Relaxed structures: Cmcm BaPd(010) on R-3m SrCN2(01-12)

6 cells of BaPd(010) on 6 of SrCN2(01-12), with [001] along [4-1-3-1]; the film is strained by +4.8% and +3.0% in the plane and −5.9% along its normal. The learned potential PET-MAD placed the film on the substrate, for up to three pairs of terminations. DFT then relaxed up to 6 Å on each side of the interface, with the rest of the substrate held and the rest of the film rigid, and the same atoms of each slab alone.

The interface (24 Ba, 36 C, 72 N, 24 Pd and 36 Sr atoms), relaxed in r2SCAN+rVV10:
192
Lattice="7.9044 5.533 0 -7.9044 11.066 0 0 0 40.96" pbc="T T F"
N 0.002 2.302 6.679
N -3.95 7.835 6.679
N 0.002 7.835 6.679
N 3.954 7.835 6.679
N -3.95 13.368 6.679
N 0.002 13.368 6.679
C 0.003 1.136 7.032
C -3.95 6.669 7.032
C 0.003 6.669 7.032
C 3.955 6.669 7.032
C -3.949 12.202 7.032
C 0.003 12.202 7.032
Sr -1.973 3.843 7.076
Sr 1.979 3.843 7.076
Sr -5.925 9.376 7.076
Sr -1.973 9.376 7.076
Sr 1.979 9.376 7.076
Sr -1.973 14.909 7.076
N 0.003 5.491 7.415
N 3.956 5.491 7.415
N -3.949 11.024 7.415
N 0.003 11.024 7.415
N 3.956 11.024 7.415
N 0.003 16.557 7.415
N -1.977 3.756 9.64
N 1.975 3.756 9.64
N -5.929 9.289 9.64
N -1.977 9.289 9.64
N 1.975 9.289 9.64
N -1.977 14.822 9.64
C 1.975 2.625 10.115
Sr 0.001 5.396 10.076
Sr 3.953 5.396 10.076
C -1.977 8.158 10.115
C 1.975 8.158 10.115
C 5.927 8.158 10.115
Sr -3.952 10.929 10.076
Sr 0.001 10.929 10.076
Sr 3.953 10.929 10.076
C -1.977 13.691 10.115
C 1.975 13.691 10.115
Sr 0.001 16.462 10.076
N 1.976 1.496 10.595
N -1.977 7.029 10.595
N 1.976 7.029 10.595
N 5.928 7.029 10.595
N -1.977 12.562 10.595
N 1.976 12.562 10.595
N 0 5.188 12.709
N 3.952 5.188 12.709
N -3.952 10.721 12.709
N 0 10.721 12.709
N 3.952 10.721 12.709
N 0 16.254 12.709
C 0 4.065 13.217
C 3.952 4.065 13.217
Sr -1.976 6.832 13.217
Sr 1.976 6.832 13.217
Sr 5.928 6.832 13.217
C -3.952 9.598 13.217
C 0 9.598 13.217
C 3.952 9.598 13.217
Sr -5.928 12.364 13.217
Sr -1.976 12.364 13.217
Sr 1.976 12.364 13.217
C 0 15.131 13.217
N 0 2.942 13.725
N 3.952 2.942 13.725
N -3.952 8.475 13.725
N 0 8.475 13.725
N 3.952 8.475 13.725
N 0 14.008 13.725
N -1.976 6.599 15.827
N 1.976 6.599 15.827
N 5.928 6.599 15.827
N -5.928 12.132 15.827
N -1.976 12.132 15.827
N 1.976 12.132 15.827
Sr 0 2.71 16.335
C -1.976 5.476 16.335
C 1.976 5.476 16.335
C 5.928 5.476 16.335
Sr -3.952 8.243 16.335
Sr 0 8.243 16.335
Sr 3.952 8.243 16.335
C -5.928 11.01 16.335
C -1.976 11.009 16.335
C 1.976 11.009 16.335
Sr -3.952 13.776 16.335
Sr 0 13.776 16.335
N -1.976 4.354 16.843
N 1.976 4.354 16.843
N 5.928 4.354 16.843
N -5.928 9.887 16.843
N -1.976 9.887 16.843
N 1.976 9.887 16.843
N 3.943 8.047 18.932
N -3.943 8.114 18.939
N -3.975 13.63 18.946
N 0.037 2.554 18.983
N 0.012 8.045 18.983
N -0.004 13.549 18.977
C -0.007 1.409 19.43
Sr 2.01 4.241 19.432
C -0.015 6.907 19.45
C -3.937 6.966 19.375
Sr -5.953 9.719 19.379
C -3.958 12.479 19.375
Sr -2.001 4.132 19.456
C 3.982 6.937 19.462
Sr -1.944 9.708 19.477
Sr 1.998 9.689 19.509
C 0.014 12.432 19.498
Sr -1.986 15.178 19.565
N -3.929 5.824 19.83
N -3.939 11.33 19.808
N -0.05 0.265 19.88
N -0.039 5.766 19.909
N 4.015 5.831 19.997
N 0.026 11.315 20.014
N -5.928 9.649 21.931
N -2.166 4.068 22.121
N 2.116 4.174 22.072
N -2.051 9.636 22.169
N 2.231 9.682 22.176
C 2.036 2.965 22.297
C -5.993 8.489 22.331
N -1.995 15.112 22.312
Sr -3.888 6.041 22.394
Sr -4.005 11.286 22.365
Sr 0.039 0.166 22.454
Sr -0.014 5.476 22.481
C -1.856 8.46 22.497
C 1.973 8.511 22.488
N 1.96 1.784 22.588
C -2.028 2.924 22.562
Sr 3.897 5.886 22.647
Sr 0.061 11.104 22.691
C -1.994 13.929 22.688
N -1.675 7.296 22.818
N 1.728 7.353 22.803
N 1.855 12.877 22.759
N 5.997 7.318 23.003
N -1.993 12.751 23.04
Ba 2.446 3.158 25.371
Ba -0.093 7.356 25.411
Ba 3.892 9.434 25.36
Ba 1.454 13.581 25.496
Ba -2.51 10.965 25.616
Ba 6.457 6.215 25.679
Pd 0.631 10.366 26.197
Pd 3.271 6.45 26.286
Pd -5.958 11.201 26.294
Pd -0.694 3.879 26.356
Pd -3.335 7.532 26.441
Pd -1.99 13.996 26.848
Pd 1.266 5.242 27.725
Pd 2.641 11.533 27.705
Pd 5.2 7.998 27.823
Pd -1.341 8.982 27.805
Pd -4.089 12.556 27.812
Pd 0.081 15.428 27.833
Ba -2.017 5.677 28.574
Ba 1.934 8.425 28.65
Ba 0.631 2.046 28.677
Ba 4.461 4.766 28.695
Ba -4.608 9.348 28.659
Ba -0.553 12.113 28.722
Ba 1.293 5.215 31.086
Ba 5.245 7.982 31.086
Ba -1.342 8.904 31.086
Ba 2.611 11.671 31.086
Ba -3.976 12.593 31.086
Ba -0.024 15.359 31.086
Pd 0.641 1.995 31.943
Pd 4.594 4.762 31.943
Pd -1.993 5.684 31.943
Pd 1.959 8.45 31.943
Pd -4.628 9.373 31.943
Pd -0.676 12.139 31.943
Pd 2.624 3.375 33.233
Pd 6.576 6.142 33.233
Pd -0.011 7.064 33.233
Pd 3.942 9.83 33.233
Pd -2.645 10.752 33.233
Pd 1.307 13.519 33.233
Ba -0.676 3.837 34.267
Ba 3.277 6.604 34.267
Ba -3.31 7.526 34.267
Ba 0.642 10.293 34.267
Ba -5.945 11.215 34.267
Ba -1.993 13.981 34.267

The strained slab of Cmcm BaPd(010) alone (24 Ba and 24 Pd atoms), relaxed in r2SCAN+rVV10:
48
Lattice="7.9044 5.533 0 -7.9044 11.066 0 0 0 22.4" pbc="T T F"
Ba 2.637 3.329 6.792
Ba 6.588 6.091 6.791
Ba -0.003 7.013 6.791
Ba 3.953 9.78 6.791
Ba -2.634 10.705 6.791
Ba 1.318 13.468 6.792
Pd -0.656 3.79 7.827
Pd 3.297 6.551 7.822
Pd -3.29 7.475 7.825
Pd 0.66 10.242 7.825
Pd -5.927 11.164 7.825
Pd -1.977 13.929 7.825
Pd 1.319 5.174 9.107
Pd 5.271 7.937 9.101
Pd -1.318 8.862 9.105
Pd 2.636 11.626 9.103
Pd -3.953 12.547 9.107
Pd -0.001 15.315 9.102
Ba 0.657 1.942 10.001
Ba 4.611 4.709 10.003
Ba -1.977 5.631 10.003
Ba 1.975 8.396 10.001
Ba -4.611 9.32 10.002
Ba -0.66 12.085 10.003
Ba 1.315 5.168 12.391
Ba 5.267 7.934 12.391
Ba -1.32 8.857 12.391
Ba 2.632 11.623 12.391
Ba -3.955 12.545 12.391
Ba -0.003 15.312 12.391
Pd 0.663 1.948 13.248
Pd 4.615 4.714 13.248
Pd -1.972 5.636 13.248
Pd 1.98 8.403 13.248
Pd -4.607 9.325 13.248
Pd -0.655 12.091 13.248
Pd 2.646 3.328 14.538
Pd 6.598 6.094 14.538
Pd 0.011 7.016 14.538
Pd 3.963 9.783 14.538
Pd -2.624 10.705 14.538
Pd 1.328 13.472 14.538
Ba -0.654 3.79 15.573
Ba 3.298 6.556 15.573
Ba -3.289 7.478 15.573
Ba 0.663 10.245 15.573
Ba -5.924 11.167 15.573
Ba -1.972 13.934 15.573
